Relaxed crystal structures

MnFeSi3 (Pcc2), relaxed in r2SCAN:
{"group": "Pcc2", "cell": {"a": 5.255, "b": 5.481, "c": 8.384}, "sites": [["Mn", "2a", 0, 0, 0], ["Mn", "2d", 0.5, 0.5, 0.2374], ["Fe", "2b", 0, 0.5, 0.133], ["Fe", "2c", 0.5, 0, 0.3738], ["Si", "4e", 0.1567, 0.1778, 0.2618], ["Si", "4e", 0.2492, 0.343, 0.9371], ["Si", "4e", 0.34, 0.179, 0.6086]]}

MnSi (P213), no spin, relaxed in r2SCAN:
{"group": "P2_13", "cell": {"a": 4.457}, "sites": [["Mn", "4a", 0.1374, 0.1374, 0.1374], ["Si", "4a", 0.846, 0.846, 0.846]]}

Mn2FeSi (I-4m2), relaxed in r2SCAN:
{"group": "I-4m2", "cell": {"a": 3.564, "c": 7.498}, "sites": [["Si", "2a", 0, 0, 0], ["Mn", "2b", 0, 0, 0.5], ["Mn", "2c", 0, 0.5, 0.25], ["Fe", "2d", 0, 0.5, 0.75]]}

Mn5FeSi2 (P-4m2), relaxed in r2SCAN:
{"group": "P-4m2", "cell": {"a": 3.643, "c": 7.152}, "sites": [["Fe", "1a", 0, 0, 0], ["Mn", "1b", 0.5, 0.5, 0], ["Mn", "1c", 0.5, 0.5, 0.5], ["Mn", "1d", 0, 0, 0.5], ["Mn", "2g", 0, 0.5, 0.2503], ["Si", "2g", 0, 0.5, 0.7497]]}

Fe3Si2Te6 (P-31c), relaxed in r2SCAN:
{"group": "P-31c", "cell": {"a": 6.943, "c": 13.874}, "sites": [["Fe", "4f", "1/3", "2/3", -0.0015], ["Fe", "2c", "1/3", "2/3", 0.25], ["Si", "4e", 0, 0, 0.0834], ["Te", "12i", 0.351, -0.0051, 0.1257]]}

Hf2FeCo2Si (Cmcm), relaxed in r2SCAN:
{"group": "Cmcm", "cell": {"a": 5.004, "b": 8.407, "c": 7.844}, "sites": [["Hf", "8f", 0, 0.3337, 0.0627], ["Fe", "4c", 0, 0.8265, 0.25], ["Co", "8g", 0.2514, 0.0834, 0.25], ["Si", "4a", 0, 0, 0]]}

Mn6FeGaSi2 (I4/m), relaxed in r2SCAN:
{"group": "I4/m", "cell": {"a": 8.241, "c": 7.187}, "sites": [["Ga", "2a", 0, 0, 0], ["Ga", "2b", 0, 0, 0.5], ["Si", "8h", 0.1906, 0.3993, 0], ["Mn", "8h", 0.2992, 0.1003, 0], ["Mn", "16i", 0.0988, 0.2039, 0.2568], ["Fe", "4d", 0, 0.5, 0.25]]}

Mn6FeAlSi2 (I4/m), relaxed in r2SCAN:
{"group": "I4/m", "cell": {"a": 8.239, "c": 7.173}, "sites": [["Al", "2a", 0, 0, 0], ["Al", "2b", 0, 0, 0.5], ["Si", "8h", 0.1932, 0.3991, 0], ["Mn", "8h", 0.2994, 0.0993, 0], ["Mn", "16i", 0.0988, 0.2041, 0.2569], ["Fe", "4d", 0, 0.5, 0.25]]}

Mn6FeZnSi2 (I4/m), relaxed in r2SCAN:
{"group": "I4/m", "cell": {"a": 8.27, "c": 7.194}, "sites": [["Zn", "2a", 0, 0, 0], ["Zn", "2b", 0, 0, 0.5], ["Si", "8h", 0.1932, 0.3998, 0], ["Mn", "8h", 0.2984, 0.0985, 0], ["Mn", "16i", 0.0994, 0.2051, 0.256], ["Fe", "4d", 0, 0.5, 0.25]]}

Mn11Fe2Al2Si3 (I-4m2), relaxed in r2SCAN:
{"group": "I-4m2", "cell": {"a": 11.104, "c": 7.179}, "sites": [["Si", "2a", 0, 0, 0], ["Si", "2b", 0, 0, 0.5], ["Si", "8i", 0.3338, 0, 0.0006], ["Al", "8g", 0.3326, 0.3326, 0], ["Mn", "8g", 0.1661, 0.1661, 0], ["Mn", "8i", 0.3357, 0, 0.4982], ["Mn", "2c", 0, 0.5, 0.25], ["Mn", "2d", 0, 0.5, 0.75], ["Mn", "8i", 0.1641, 0, 0.2489], ["Mn", "8i", 0.169, 0, 0.7513], ["Mn", "8h", 0.3334, 0.8334, 0.25], ["Fe", "8h", 0.1649, 0.6649, 0.25]]}

Mn6FeAlSi2 (P21), relaxed in r2SCAN:
{"group": "P2_1", "cell": {"a": 6.368, "b": 6.403, "c": 6.27, "beta": 89.14}, "sites": [["Si", "2a", 0.0607, 0.064, 0.8034], ["Si", "2a", 0.5591, 0.4222, 0.6798], ["Fe", "2a", 0.6835, 0.6737, 0.4369], ["Mn", "2a", 0.1911, 0.8134, 0.06], ["Al", "2a", 0.1069, 0.1819, 0.212], ["Mn", "2a", 0.6471, 0.2807, 0.3088], ["Mn", "2a", 0.4464, 0.1202, 0.951], ["Mn", "2a", 0.9544, 0.3579, 0.5558], ["Mn", "2a", 0.2047, 0.4364, 0.8937], ["Mn", "2a", 0.6969, 0.0208, 0.6467]]}

Mn6FeAlSi2 (Cmcm), relaxed in r2SCAN:
{"group": "Cmcm", "cell": {"a": 5.917, "b": 8.487, "c": 20.638}, "sites": [["Al", "4c", 0, 0.3623, 0.25], ["Al", "4c", 0, 0.905, 0.25], ["Mn", "8g", 0.2798, 0.135, 0.25], ["Si", "8f", 0, 0.6446, 0.1504], ["Mn", "8f", 0, 0.1168, 0.1484], ["Mn", "16h", 0.2585, 0.88, 0.1462], ["Si", "8f", 0, 0.3373, 0.0496], ["Fe", "8f", 0, 0.8649, 0.0487], ["Mn", "16h", 0.2625, 0.1081, 0.0491]]}
